Relaxed structures from a DFT study of Ca on Zr's site in ZrO2 (P21/c)

They can include metastable forms and reference structures, such as a clean host or a free molecule. Learned potentials proposed many of the starting structures, and made any amorphous part.

A periodic cell (1 Ca, 96 O and 47 Zr atoms), relaxed in HSE06:
144
Lattice="-4.2917 -10.4497 -5.2508 4.2917 -10.4497 5.2508 -11.1685 5.2249 5.2802" pbc="T T T"
Zr -3.385 -10.214 -3.729
O -4.96 -9.129 -2.717
O -4.512 -6.595 -2.513
O -4.494 -11.809 -2.438
O -2.604 -14.781 -1.833
O -7.77 -9.569 -1.846
O -2.62 -9.55 -1.844
O -2.692 -4.453 -1.792
Zr -6.06 -10.663 -1.515
Zr -6.079 -5.472 -1.535
Zr -3.8 -13.298 -1.06
Zr -8.97 -8.076 -1.088
Zr -3.829 -8.069 -1.099
O -2.093 -17.391 -0.785
O -7.259 -12.154 -0.795
O -2.122 -12.153 -0.782
O -2.105 -6.974 -0.803
O -12.441 -6.928 -0.758
O -7.266 -6.939 -0.773
O -5.362 -3.953 -0.156
O -5.383 -14.409 -0.112
O -0.224 -14.371 -0.131
O -10.534 -9.186 -0.107
O -5.4 -9.185 -0.112
O -0.247 -9.15 -0.124
O -10.506 -3.959 -0.102
O -0.261 -3.957 -0.113
O -0.12 -19.505 -0.004
O -10.09 -6.506 0.147
O -4.929 -6.481 0.121
O -4.943 -11.72 0.153
O 0.139 -1.348 0.189
O -2.985 -3.364 0.63
O -3.052 -13.964 0.805
O -8.189 -8.75 0.785
O -3.093 -8.71 0.805
O -13.261 -3.564 0.808
O -8.173 -3.528 0.798
Zr -1.319 -18.078 1.094
Zr -6.504 -12.842 1.113
Zr -1.358 -12.821 1.082
Zr -11.658 -7.62 1.123
Zr -6.485 -7.61 1.112
Zr -1.381 -7.59 1.089
Zr -11.619 -2.402 1.132
Zr -6.478 -2.386 1.097
Zr -1.238 -2.46 1.238
Zr -4.257 -15.461 1.547
Zr 0.927 -15.48 1.514
Zr -9.4 -10.218 1.549
Zr -4.269 -10.228 1.543
Zr 0.771 -10.146 1.543
Zr -9.389 -5.01 1.545
Zr 0.945 -5.032 1.523
Zr -4.218 -4.948 1.476
Zr -4.227 0.214 1.512
O -2.48 -0.89 1.745
O -2.544 -16.566 1.841
O -2.574 -11.34 1.835
O -2.524 -6.052 1.797
O -7.702 -11.358 1.866
O -7.71 -6.17 1.888
O -12.859 -6.148 1.876
O -7.676 -0.906 1.853
O -5.807 -14.324 2.521
O -0.662 -14.329 2.483
O -10.964 -9.1 2.524
O -5.828 -9.085 2.529
O -0.796 -9.09 2.467
O -10.946 -3.905 2.535
O -5.782 -3.878 2.475
O -0.624 -3.898 2.542
O -5.807 1.339 2.514
O -0.278 -11.783 2.723
O -5.333 -6.537 2.737
O -5.345 -1.339 2.742
O -5.349 -17.023 2.777
O -10.496 -11.752 2.78
O -5.37 -11.783 2.774
O -10.51 -6.568 2.777
O -0.227 -6.56 2.759
O -10.496 -1.375 2.782
O 2.317 -12.435 3.122
O -3.428 -4.255 3.333
O -8.605 -14.775 3.429
O -3.475 -14.774 3.428
O -3.518 -9.56 3.443
O -8.61 -9.502 3.42
O 1.474 -9.538 3.383
O -8.604 -4.309 3.41
O -8.626 0.907 3.437
Zr -1.803 -10.653 3.736
Zr -6.916 -5.459 3.748
Zr -12.076 -5.447 3.741
Zr -1.779 -5.448 3.744
Zr -6.923 -0.221 3.742
Zr -6.924 -15.904 3.752
Zr -12.058 -10.665 3.764
Zr -6.925 -10.664 3.75
Zr -12.079 -0.246 3.759
Zr 0.416 -13.318 4.019
Zr -4.669 -2.832 4.148
Zr -9.795 -13.276 4.178
Zr -4.675 -13.285 4.164
Zr -9.821 -8.044 4.195
Zr -4.69 -8.039 4.165
Zr 0.465 -8.043 4.165
Zr -9.811 -2.853 4.178
Zr -9.867 2.411 4.159
O -2.962 -12.163 4.475
O -8.108 -12.14 4.502
O -2.977 -6.928 4.452
O -8.122 -1.714 4.49
O -8.162 -6.86 4.606
O -1.102 -9.181 5.143
O -6.225 -3.963 5.111
O -6.258 -9.168 5.172
O -0.592 -11.728 5.336
O -10.929 -11.678 5.395
O -5.768 -11.716 5.398
O -10.975 -6.462 5.395
O -5.788 -6.507 5.36
O -0.662 -6.484 5.401
O -10.939 -1.273 5.406
O -5.78 -1.274 5.386
O -3.884 -3.539 6.009
O -9.037 -8.801 6.053
O -3.914 -8.733 6.052
O 1.244 -8.726 6.051
O -9.023 -3.606 6.062
O -9.071 1.695 6.059
Zr -7.321 -7.686 6.428
Zr -2.201 -7.623 6.374
Zr -7.323 -2.397 6.372
Zr -5.088 -10.239 6.804
Zr -5.101 -5.026 6.794
O -8.54 -11.377 7.12
O -3.366 -6.117 7.099
O -8.55 -0.932 7.121
O -8.8 -6.351 7.244
O -6.566 -3.801 7.725
O -6.671 -9.184 7.796
O -6.134 -6.637 7.915
Ca -7.739 -5.293 9.027

The perfect supercell (96 O and 48 Zr atoms), relaxed in HSE06:
144
Lattice="-4.2917 -10.4497 -5.2508 4.2917 -10.4497 5.2508 -11.1685 5.2249 5.2802" pbc="T T T"
Zr -3.383 -10.227 -3.725
O -4.948 -9.107 -2.745
O -4.497 -11.793 -2.496
O -4.497 -6.568 -2.496
O -2.617 -14.776 -1.834
O -7.77 -9.551 -1.824
O -2.617 -9.551 -1.834
O -2.617 -4.326 -1.834
Zr -6.062 -10.672 -1.516
Zr -6.062 -5.447 -1.516
Zr -3.814 -13.285 -1.095
Zr -8.968 -8.06 -1.085
Zr -3.814 -8.06 -1.095
O -2.106 -17.388 -0.786
O -7.259 -12.163 -0.776
O -2.106 -12.163 -0.786
O -12.412 -6.938 -0.767
O -7.259 -6.938 -0.776
O -2.106 -6.938 -0.786
O -0.226 -19.63 -0.125
O -5.379 -14.405 -0.115
O -0.226 -14.405 -0.125
O -10.533 -9.18 -0.106
O -5.379 -9.18 -0.115
O -0.226 -9.18 -0.125
O -10.533 -3.955 -0.106
O -5.379 -3.955 -0.115
O -0.226 -3.955 -0.125
O -4.928 -11.719 0.135
O -10.081 -6.495 0.145
O -4.928 -6.495 0.135
O -3.048 -13.961 0.796
O -8.201 -8.736 0.806
O -3.048 -8.736 0.796
O -13.355 -3.511 0.816
O -8.201 -3.511 0.806
O -3.048 -3.511 0.796
Zr -1.339 -18.065 1.105
Zr -6.493 -12.84 1.115
Zr -1.339 -12.84 1.105
Zr -11.646 -7.615 1.124
Zr -6.493 -7.615 1.115
Zr -1.339 -7.615 1.105
Zr -11.646 -2.39 1.124
Zr -6.492 -2.39 1.115
Zr -1.339 -2.39 1.105
Zr -4.245 -15.452 1.535
Zr 0.908 -15.452 1.526
Zr -9.399 -10.227 1.545
Zr -4.245 -10.227 1.535
Zr 0.908 -10.227 1.526
Zr -9.399 -5.002 1.545
Zr -4.245 -5.002 1.535
Zr 0.908 -5.002 1.526
Zr -4.245 0.223 1.535
O -2.536 -16.573 1.844
O -2.536 -11.349 1.844
O -2.536 -6.124 1.844
O -2.536 -0.899 1.844
O -7.69 -11.349 1.854
O -12.843 -6.124 1.864
O -7.69 -6.124 1.854
O -7.69 -0.899 1.854
O -5.81 -14.332 2.515
O -0.656 -14.332 2.505
O -10.963 -9.107 2.525
O -5.81 -9.107 2.515
O -0.656 -9.107 2.505
O -10.963 -3.882 2.525
O -5.81 -3.882 2.515
O -0.656 -3.882 2.505
O -5.81 1.343 2.515
O -5.359 -17.018 2.765
O -10.512 -11.793 2.775
O -5.359 -11.793 2.765
O -0.205 -11.793 2.755
O -10.512 -6.568 2.775
O -5.359 -6.568 2.765
O -0.205 -6.568 2.755
O -10.512 -1.343 2.775
O -5.359 -1.343 2.765
O -8.632 -14.776 3.436
O -3.479 -14.776 3.426
O -8.632 -9.551 3.436
O -3.479 -9.551 3.426
O 1.675 -9.551 3.417
O -8.632 -4.326 3.436
O -3.479 -4.326 3.426
O -8.632 0.899 3.436
Zr -6.923 -15.897 3.745
Zr -6.923 -10.672 3.745
Zr -1.77 -10.672 3.735
Zr -6.923 -5.447 3.745
Zr -1.77 -5.447 3.735
Zr -6.923 -0.223 3.745
Zr -12.077 -10.672 3.755
Zr -12.077 -5.447 3.755
Zr -12.077 -0.223 3.755
Zr -9.829 -13.285 4.175
Zr -4.676 -13.285 4.166
Zr 0.477 -13.285 4.156
Zr -9.829 -8.06 4.175
Zr -4.676 -8.06 4.166
Zr 0.477 -8.06 4.156
Zr -9.829 -2.835 4.175
Zr -4.676 -2.835 4.166
Zr -9.829 2.39 4.175
O -8.121 -12.163 4.484
O -2.967 -12.163 4.474
O 2.186 -12.163 4.465
O -8.121 -6.938 4.484
O -2.967 -6.938 4.474
O -8.121 -1.713 4.484
O -6.241 -9.18 5.145
O -1.088 -9.18 5.136
O -6.241 -3.955 5.145
O -10.943 -11.719 5.405
O -5.789 -11.719 5.395
O -0.636 -11.719 5.386
O -10.943 -6.495 5.405
O -5.789 -6.495 5.395
O -0.636 -6.495 5.386
O -10.943 -1.27 5.405
O -5.789 -1.27 5.395
O -10.943 3.955 5.405
O 1.244 -8.736 6.047
O -9.063 -8.736 6.066
O -3.91 -8.736 6.057
O -9.063 -3.511 6.066
O -3.91 -3.511 6.057
O -9.063 1.713 6.066
Zr -7.354 -7.615 6.375
Zr -2.201 -7.615 6.365
Zr -7.354 -2.39 6.375
Zr -5.107 -10.227 6.796
Zr -5.107 -5.002 6.796
O -8.552 -11.349 7.114
O -8.552 -6.124 7.114
O -3.398 -6.124 7.105
O -8.552 -0.899 7.114
O -6.672 -9.107 7.776
O -6.672 -3.882 7.776
O -6.22 -6.568 8.026
Zr -7.785 -5.447 9.005

A periodic cell (1 Ca, 96 O and 47 Zr atoms, charge -2), relaxed in HSE06:
144
Lattice="-4.2917 -10.4497 -5.2508 4.2917 -10.4497 5.2508 -11.1685 5.2249 5.2802" pbc="T T T"
Zr -3.385 -10.232 -3.733
O -4.963 -9.121 -2.711
O -4.509 -11.787 -2.468
O -4.499 -6.588 -2.504
O -2.619 -14.765 -1.838
O -7.783 -9.557 -1.816
O -2.613 -9.553 -1.834
O -2.643 -4.379 -1.819
Zr -6.063 -10.674 -1.512
Zr -6.055 -5.446 -1.527
Zr -3.824 -13.281 -1.101
Zr -8.969 -8.059 -1.085
Zr -3.82 -8.071 -1.096
O -2.1 -17.379 -0.779
O -7.263 -12.171 -0.782
O -2.123 -12.154 -0.785
O -2.106 -6.96 -0.794
O -12.391 -6.95 -0.779
O -7.253 -6.948 -0.787
O -5.387 -14.394 -0.12
O -0.24 -14.39 -0.13
O -10.527 -9.185 -0.107
O -5.396 -9.184 -0.104
O -0.218 -9.183 -0.127
O -10.512 -3.959 -0.106
O -5.402 -3.965 -0.106
O -0.222 -3.978 -0.121
O -0.143 -19.521 -0.009
O -4.939 -11.718 0.145
O -10.072 -6.496 0.147
O -4.925 -6.501 0.122
O -3.056 -13.958 0.796
O -8.206 -8.724 0.815
O -3.072 -8.738 0.797
O -13.276 -3.549 0.813
O -8.206 -3.493 0.822
O -3.076 -3.54 0.845
Zr -1.315 -18.08 1.098
Zr -6.503 -12.847 1.114
Zr -1.337 -12.84 1.103
Zr -11.651 -7.616 1.119
Zr -6.492 -7.617 1.108
Zr -1.348 -7.623 1.106
Zr -11.634 -2.393 1.128
Zr -6.488 -2.385 1.113
Zr -1.346 -2.384 1.077
Zr -4.24 -15.451 1.537
Zr 0.913 -15.446 1.523
Zr -4.254 -10.233 1.542
Zr 0.93 -10.225 1.534
Zr -9.396 -5.003 1.546
Zr -4.259 -5.014 1.535
Zr 0.911 -4.996 1.518
Zr -4.241 0.23 1.531
Zr -9.404 -10.227 1.554
O -2.536 -16.56 1.842
O -2.557 -11.36 1.844
O -7.687 -11.341 1.848
O -7.674 -6.102 1.826
O -2.543 -6.132 1.845
O -7.686 -0.881 1.842
O -2.54 -0.889 1.846
O -12.823 -6.127 1.871
O -5.801 -14.326 2.516
O -0.665 -14.345 2.493
O -10.959 -9.088 2.526
O -5.821 -9.107 2.517
O -0.775 -9.104 2.485
O -10.95 -3.88 2.531
O -5.814 -3.882 2.517
O -0.658 -3.89 2.506
O -5.812 1.349 2.514
O -0.223 -11.801 2.747
O -5.359 -6.58 2.748
O -0.206 -6.564 2.75
O -5.344 -17.02 2.771
O -5.366 -11.793 2.772
O -10.503 -11.741 2.79
O -10.494 -6.558 2.774
O -10.502 -1.344 2.778
O -5.364 -1.343 2.766
O -8.612 -14.786 3.45
O -3.481 -14.779 3.439
O -8.635 -9.561 3.438
O -3.505 -9.573 3.44
O 1.526 -9.493 3.356
O -8.631 -4.338 3.443
O -3.496 -4.35 3.446
O -8.639 0.908 3.432
Zr -6.919 -15.896 3.745
Zr -1.762 -10.662 3.723
Zr -6.919 -5.452 3.739
Zr -1.772 -5.444 3.731
Zr -6.934 -0.213 3.738
Zr -12.077 -10.667 3.764
Zr -6.923 -10.669 3.751
Zr -12.072 -5.452 3.756
Zr -12.077 -0.228 3.755
Zr 0.464 -8.058 4.142
Zr -9.821 -13.286 4.186
Zr -4.67 -13.278 4.17
Zr 0.499 -13.284 4.178
Zr -9.826 -8.055 4.177
Zr -4.682 -8.059 4.166
Zr -9.822 -2.836 4.182
Zr -4.681 -2.842 4.17
Zr -9.861 2.43 4.166
O -8.09 -6.981 4.425
O 2.161 -12.298 4.509
O -8.106 -12.16 4.485
O -2.962 -12.168 4.471
O -2.961 -6.956 4.459
O -8.113 -1.708 4.467
O -6.233 -9.187 5.147
O -1.096 -9.176 5.142
O -6.244 -3.957 5.133
O -5.782 -6.482 5.35
O -10.931 -11.682 5.404
O -5.777 -11.717 5.398
O -0.64 -11.712 5.388
O -10.964 -6.506 5.385
O -0.657 -6.468 5.394
O -10.942 -1.279 5.405
O -5.784 -1.268 5.399
O -10.858 3.887 5.492
O -9.063 -8.754 6.057
O -3.917 -8.718 6.064
O 1.243 -8.729 6.054
O -9.049 -3.492 6.055
O -3.907 -3.506 6.055
O -9.039 1.692 6.061
Zr -7.352 -7.585 6.383
Zr -2.203 -7.606 6.365
Zr -7.338 -2.381 6.383
Zr -5.116 -10.213 6.805
Zr -5.122 -5.015 6.81
O -8.592 -6.151 6.97
O -8.548 -11.361 7.112
O -3.358 -6.092 7.085
O -8.548 -0.897 7.119
O -6.566 -3.781 7.739
O -6.705 -9.129 7.784
O -6.097 -6.634 7.926
Ca -7.776 -5.39 9.011

A periodic cell (1 Ca, 96 O and 47 Zr atoms, charge -1, net moment 1 μB), relaxed in HSE06:
144
Lattice="-4.2917 -10.4497 -5.2508 4.2917 -10.4497 5.2508 -11.1685 5.2249 5.2802" pbc="T T T"
Zr -3.38 -10.234 -3.726
O -4.95 -9.098 -2.742
O -4.504 -11.782 -2.493
O -4.47 -6.558 -2.501
O -2.535 -4.382 -1.863
O -2.599 -14.761 -1.84
O -7.775 -9.543 -1.815
O -2.601 -9.532 -1.838
Zr -6.073 -10.675 -1.523
Zr -6.04 -5.405 -1.504
Zr -3.822 -13.28 -1.096
Zr -8.955 -8.05 -1.084
Zr -3.82 -8.055 -1.098
O -2.106 -17.386 -0.791
O -7.266 -12.164 -0.778
O -2.111 -12.155 -0.783
O -12.386 -6.957 -0.78
O -7.25 -6.928 -0.775
O -2.118 -6.865 -0.788
O -0.208 -14.42 -0.158
O -0.23 -19.634 -0.119
O -5.391 -14.391 -0.114
O -10.523 -9.18 -0.11
O -5.381 -9.177 -0.123
O -0.224 -9.196 -0.122
O -10.543 -3.964 -0.117
O -0.19 -3.994 -0.117
O -5.507 -4.018 -0.018
O -4.942 -11.715 0.127
O -10.069 -6.491 0.142
O -4.899 -6.513 0.126
O -3.056 -13.968 0.784
O -8.203 -8.723 0.817
O -3.036 -8.742 0.774
O -13.351 -3.524 0.801
O -8.247 -3.482 0.828
O -2.997 -3.573 0.896
Zr -1.363 -18.073 1.107
Zr -6.495 -12.838 1.113
Zr -1.342 -12.836 1.116
Zr -11.635 -7.618 1.12
Zr -6.486 -7.602 1.107
Zr -1.348 -7.598 1.115
Zr -11.645 -2.405 1.11
Zr -6.492 -2.403 1.11
Zr -1.365 -2.394 1.091
Zr 0.863 -15.496 1.47
Zr -4.238 -15.45 1.535
Zr -9.396 -10.225 1.543
Zr -4.259 -10.224 1.525
Zr 0.88 -10.245 1.537
Zr -9.395 -5.005 1.539
Zr -4.254 -4.974 1.53
Zr 0.912 -4.994 1.537
Zr -4.272 0.232 1.532
O -2.548 -16.592 1.846
O -2.622 -11.383 1.845
O -7.69 -11.333 1.848
O -2.557 -0.893 1.845
O -2.548 -6.155 1.872
O -12.824 -6.122 1.866
O -7.686 -6.119 1.856
O -7.696 -0.889 1.856
O -0.694 -14.407 2.416
O -5.814 -14.333 2.51
O -10.956 -9.105 2.514
O -5.827 -9.105 2.514
O -0.672 -9.057 2.504
O -10.958 -3.895 2.526
O -0.636 -3.884 2.523
O -5.819 1.346 2.513
O -0.305 -11.672 2.642
O -5.822 -3.873 2.562
O -0.193 -6.545 2.749
O -5.355 -17.02 2.759
O -10.508 -11.79 2.775
O -5.376 -11.793 2.761
O -10.499 -6.579 2.771
O -5.368 -6.574 2.768
O -10.462 -1.377 2.769
O -5.365 -1.343 2.784
O -8.635 -14.795 3.442
O -3.49 -14.778 3.429
O 1.658 -9.557 3.418
O -3.495 -9.532 3.413
O -8.645 0.89 3.442
O -8.645 -9.563 3.462
O -8.632 -4.36 3.451
O -3.503 -4.348 3.471
Zr -6.917 -15.901 3.738
Zr -12.078 -10.677 3.739
Zr -6.926 -10.668 3.746
Zr -1.797 -10.661 3.727
Zr -1.779 -5.438 3.735
Zr -6.926 -0.223 3.744
Zr -12.073 -5.453 3.752
Zr -6.911 -5.455 3.752
Zr -11.941 -0.293 3.754
Zr 0.469 -8.054 4.141
Zr -9.829 -13.298 4.168
Zr -4.682 -13.281 4.16
Ca 0.413 -13.166 4.178
Zr -9.834 -8.051 4.174
Zr -4.684 -8.051 4.164
Zr -9.8 -2.876 4.192
Zr -4.686 -2.835 4.173
Zr -9.828 2.403 4.194
O -8.119 -12.178 4.466
O -2.992 -12.169 4.463
O 2.343 -12.145 4.498
O -8.113 -6.966 4.494
O -2.975 -6.935 4.482
O -8.108 -1.73 4.479
O -6.243 -9.175 5.15
O -1.101 -9.124 5.119
O -6.247 -3.962 5.161
O -10.949 -11.739 5.391
O -5.798 -11.712 5.389
O -0.757 -11.611 5.431
O -10.93 -6.515 5.377
O -5.79 -6.494 5.397
O -0.637 -6.473 5.377
O -10.917 -1.3 5.402
O -5.792 -1.266 5.404
O -10.835 3.95 5.428
O 1.234 -8.736 6.041
O -9.081 -8.742 6.147
O -3.91 -8.732 6.057
O -9.057 -3.511 6.074
O -3.922 -3.494 6.078
O -9.041 1.71 6.071
Zr -7.358 -7.613 6.391
Zr -2.193 -7.609 6.355
Zr -7.35 -2.395 6.379
Zr -5.089 -10.225 6.787
Zr -5.104 -5.003 6.796
O -8.526 -11.379 7.106
O -8.552 -6.117 7.107
O -3.392 -6.115 7.096
O -8.547 -0.898 7.109
O -6.687 -9.127 7.788
O -6.652 -3.868 7.774
O -6.212 -6.578 8.016
Zr -7.778 -5.453 9.016

A periodic cell (1 Ca, 96 O and 47 Zr atoms, charge -1, net moment 1 μB), relaxed in HSE06:
144
Lattice="-4.2917 -10.4497 -5.2508 4.2917 -10.4497 5.2508 -11.1685 5.2249 5.2802" pbc="T T T"
Zr -3.38 -10.225 -3.747
O -4.96 -9.129 -2.728
O -4.515 -11.81 -2.473
O -4.497 -6.586 -2.514
O -2.616 -14.775 -1.84
O -7.779 -9.58 -1.845
O -2.612 -9.546 -1.849
O -2.604 -4.254 -1.844
Zr -6.057 -10.668 -1.526
Zr -6.09 -5.49 -1.544
Zr -3.813 -13.292 -1.088
Zr -8.978 -8.076 -1.098
Zr -3.818 -8.067 -1.105
O -2.089 -17.395 -0.798
O -7.249 -12.174 -0.817
O -2.124 -12.151 -0.79
O -7.26 -6.975 -0.802
O -12.401 -6.941 -0.779
O -2.122 -6.921 -0.794
O -5.382 -14.406 -0.124
O -0.239 -14.384 -0.131
O -10.535 -9.187 -0.114
O -5.393 -9.192 -0.123
O -0.219 -9.172 -0.139
O -10.512 -3.957 -0.112
O -5.43 -3.989 -0.122
O -0.253 -3.946 -0.129
O -0.126 -19.511 -0.023
O -4.937 -11.72 0.135
O -10.073 -6.502 0.136
O -4.934 -6.508 0.114
O -3.054 -13.963 0.795
O -8.204 -8.739 0.792
O -3.067 -8.736 0.781
O -13.269 -3.549 0.804
O -8.207 -3.492 0.814
O -3.071 -3.542 0.789
Zr -1.31 -18.083 1.081
Zr -6.499 -12.846 1.101
Zr -1.343 -12.834 1.083
Zr -11.652 -7.615 1.114
Zr -6.495 -7.623 1.103
Zr -1.343 -7.624 1.095
Zr -11.632 -2.387 1.126
Zr -6.506 -2.382 1.116
Zr -1.294 -2.435 1.149
Zr -4.252 -15.459 1.53
Zr 0.917 -15.438 1.504
Zr -9.402 -10.229 1.544
Zr -4.254 -10.233 1.527
Zr 0.934 -10.232 1.528
Zr -9.398 -5.006 1.535
Zr -4.243 -5.019 1.53
Zr 0.932 -5.012 1.514
Zr -4.243 0.224 1.51
O -2.543 -16.573 1.827
O -7.687 -11.35 1.839
O -2.557 -11.354 1.828
O -7.676 -6.11 1.815
O -2.54 -6.139 1.846
O -7.69 -0.882 1.835
O -2.52 -0.906 1.753
O -12.834 -6.133 1.865
O -0.682 -14.365 2.496
O -5.804 -14.325 2.507
O -10.961 -9.089 2.52
O -5.819 -9.107 2.503
O -0.764 -9.114 2.473
O -10.949 -3.879 2.523
O -5.803 -3.881 2.499
O -0.651 -3.903 2.51
O -5.811 1.343 2.506
O -0.24 -11.832 2.736
O -5.356 -6.579 2.74
O -0.202 -6.573 2.742
O -5.363 -1.341 2.746
O -5.345 -17.025 2.764
O -5.362 -11.792 2.762
O -10.498 -11.739 2.778
O -10.499 -6.556 2.762
O -10.511 -1.34 2.774
O -8.605 -14.78 3.436
O -3.491 -14.793 3.432
O -3.503 -9.571 3.428
O -8.625 -9.549 3.415
O 1.517 -9.534 3.373
O -8.627 -4.333 3.428
O -3.48 -4.343 3.422
O -8.64 0.908 3.427
Zr -6.915 -15.895 3.739
Zr -6.917 -10.665 3.737
Zr -1.771 -10.658 3.706
Zr -1.772 -5.463 3.733
Zr -12.069 -5.446 3.745
Zr -6.915 -5.45 3.726
Zr -12.071 -0.219 3.749
Zr -6.934 -0.214 3.731
Zr -12.068 -10.668 3.757
Zr 0.342 -13.356 4.143
Zr 0.47 -8.067 4.137
Zr -4.675 -2.841 4.15
Zr -9.802 -13.274 4.173
Zr -4.672 -13.278 4.16
Zr -9.821 -8.054 4.163
Zr -4.684 -8.059 4.156
Zr -9.819 -2.84 4.171
Zr -9.851 2.432 4.153
O -8.096 -6.963 4.427
O -2.951 -12.177 4.46
O 2.106 -12.221 4.479
O -8.106 -12.144 4.491
O -2.963 -6.958 4.457
O -8.114 -1.709 4.46
O -6.232 -9.186 5.135
O -1.094 -9.193 5.136
O -6.237 -3.956 5.115
O -5.78 -6.482 5.341
O -10.926 -11.671 5.393
O -5.774 -11.717 5.392
O -0.619 -11.74 5.363
O -10.963 -6.498 5.376
O -0.655 -6.483 5.385
O -10.941 -1.263 5.393
O -5.778 -1.27 5.381
O -10.905 3.879 5.484
O -9.051 -8.769 6.026
O 1.245 -8.731 6.046
O -3.898 -3.509 6.03
O -3.917 -8.722 6.055
O -9.043 -3.506 6.054
O -9.052 1.694 6.055
Zr -7.346 -7.587 6.37
Zr -2.203 -7.613 6.361
Zr -7.327 -2.383 6.365
Zr -5.117 -10.21 6.794
Zr -5.105 -5.014 6.789
O -8.603 -6.186 7.002
O -8.563 -11.356 7.127
O -3.353 -6.094 7.078
O -8.541 -0.9 7.108
O -6.55 -3.774 7.718
O -6.701 -9.126 7.775
O -6.092 -6.631 7.919
Ca -7.72 -5.329 8.972

The perfect supercell (96 O and 48 Zr atoms), relaxed in DD-r2SCAN:
144
Lattice="-4.2917 -10.4497 -5.2508 4.2917 -10.4497 5.2508 -11.1685 5.2249 5.2802" pbc="T T T"
Zr -3.384 -10.231 -3.725
O -4.951 -9.107 -2.744
O -4.494 -11.792 -2.497
O -4.494 -6.567 -2.497
O -2.622 -14.781 -1.83
O -7.775 -9.556 -1.82
O -2.622 -9.556 -1.83
O -2.622 -4.331 -1.83
Zr -6.062 -10.669 -1.516
Zr -6.062 -5.444 -1.516
Zr -3.814 -13.281 -1.095
Zr -8.968 -8.056 -1.085
Zr -3.814 -8.056 -1.095
O -2.101 -17.393 -0.791
O -7.254 -12.168 -0.781
O -2.101 -12.168 -0.791
O -12.408 -6.943 -0.771
O -7.254 -6.943 -0.781
O -2.101 -6.943 -0.791
O -0.229 -19.629 -0.123
O -5.382 -14.405 -0.114
O -0.229 -14.405 -0.123
O -10.536 -9.18 -0.104
O -5.382 -9.18 -0.114
O -0.229 -9.18 -0.123
O -10.536 -3.955 -0.104
O -5.382 -3.955 -0.114
O -0.229 -3.955 -0.123
O -4.925 -11.72 0.133
O -10.078 -6.495 0.143
O -4.925 -6.495 0.133
O -3.053 -13.956 0.801
O -8.206 -8.731 0.81
O -3.053 -8.731 0.801
O -13.359 -3.506 0.82
O -8.206 -3.506 0.81
O -3.053 -3.506 0.801
Zr -1.339 -18.068 1.105
Zr -6.492 -12.843 1.114
Zr -1.339 -12.843 1.105
Zr -11.646 -7.619 1.124
Zr -6.492 -7.618 1.114
Zr -1.339 -7.619 1.105
Zr -11.646 -2.394 1.124
Zr -6.492 -2.394 1.114
Zr -1.339 -2.394 1.105
Zr -4.245 -15.456 1.536
Zr 0.908 -15.456 1.526
Zr -9.399 -10.231 1.545
Zr -4.245 -10.231 1.536
Zr 0.908 -10.231 1.526
Zr -9.399 -5.006 1.545
Zr -4.245 -5.006 1.536
Zr 0.908 -5.006 1.526
Zr -4.245 0.219 1.536
O -2.532 -16.568 1.839
O -7.685 -11.344 1.849
O -2.532 -11.344 1.839
O -7.685 -6.119 1.849
O -2.532 -6.119 1.839
O -7.685 -0.894 1.849
O -2.532 -0.894 1.839
O -12.839 -6.119 1.859
O -5.813 -14.332 2.517
O -0.659 -14.332 2.507
O -10.966 -9.107 2.527
O -5.813 -9.107 2.517
O -0.659 -9.107 2.507
O -10.966 -3.882 2.527
O -5.813 -3.882 2.517
O -0.659 -3.882 2.507
O -5.813 1.343 2.517
O -5.356 -17.017 2.763
O -10.509 -11.792 2.773
O -5.356 -11.792 2.763
O -0.202 -11.792 2.754
O -10.509 -6.567 2.773
O -5.356 -6.567 2.763
O -0.202 -6.567 2.754
O -10.509 -1.343 2.773
O -5.356 -1.343 2.763
O -8.637 -14.781 3.441
O -3.483 -14.781 3.431
O -8.637 -9.556 3.441
O -3.483 -9.556 3.431
O 1.67 -9.556 3.421
O -8.637 -4.331 3.441
O -3.483 -4.331 3.431
O -8.637 0.894 3.441
Zr -6.923 -15.893 3.745
Zr -6.923 -10.669 3.745
Zr -1.77 -10.669 3.735
Zr -6.923 -5.444 3.745
Zr -1.77 -5.444 3.735
Zr -6.923 -0.219 3.745
Zr -12.077 -10.669 3.754
Zr -12.077 -5.444 3.754
Zr -12.077 -0.219 3.754
Zr -9.83 -13.281 4.176
Zr -4.676 -13.281 4.166
Zr 0.477 -13.281 4.156
Zr -9.83 -8.056 4.176
Zr -4.676 -8.056 4.166
Zr 0.477 -8.056 4.156
Zr -9.83 -2.831 4.176
Zr -4.676 -2.831 4.166
Zr -9.83 2.394 4.176
O -8.116 -12.168 4.48
O -2.963 -12.168 4.47
O 2.191 -12.168 4.46
O -8.116 -6.943 4.48
O -2.963 -6.943 4.47
O -8.116 -1.719 4.48
O -6.244 -9.18 5.147
O -1.09 -9.18 5.137
O -6.244 -3.955 5.147
O -10.94 -11.72 5.404
O -5.786 -11.72 5.394
O -0.633 -11.72 5.384
O -10.94 -6.495 5.404
O -5.786 -6.495 5.394
O -0.633 -6.495 5.384
O -10.94 -1.27 5.404
O -5.786 -1.27 5.394
O -10.94 3.955 5.404
O -9.068 -8.731 6.071
O -3.914 -8.731 6.061
O 1.239 -8.731 6.051
O -9.068 -3.506 6.071
O -3.914 -3.506 6.061
O -9.068 1.719 6.071
Zr -7.354 -7.618 6.375
Zr -2.201 -7.619 6.365
Zr -7.354 -2.394 6.375
Zr -5.107 -10.231 6.796
Zr -5.107 -5.006 6.796
O -8.547 -11.344 7.11
O -8.547 -6.119 7.11
O -3.393 -6.119 7.1
O -8.547 -0.894 7.11
O -6.674 -9.107 7.777
O -6.674 -3.882 7.777
O -6.217 -6.567 8.024
Zr -7.785 -5.444 9.005
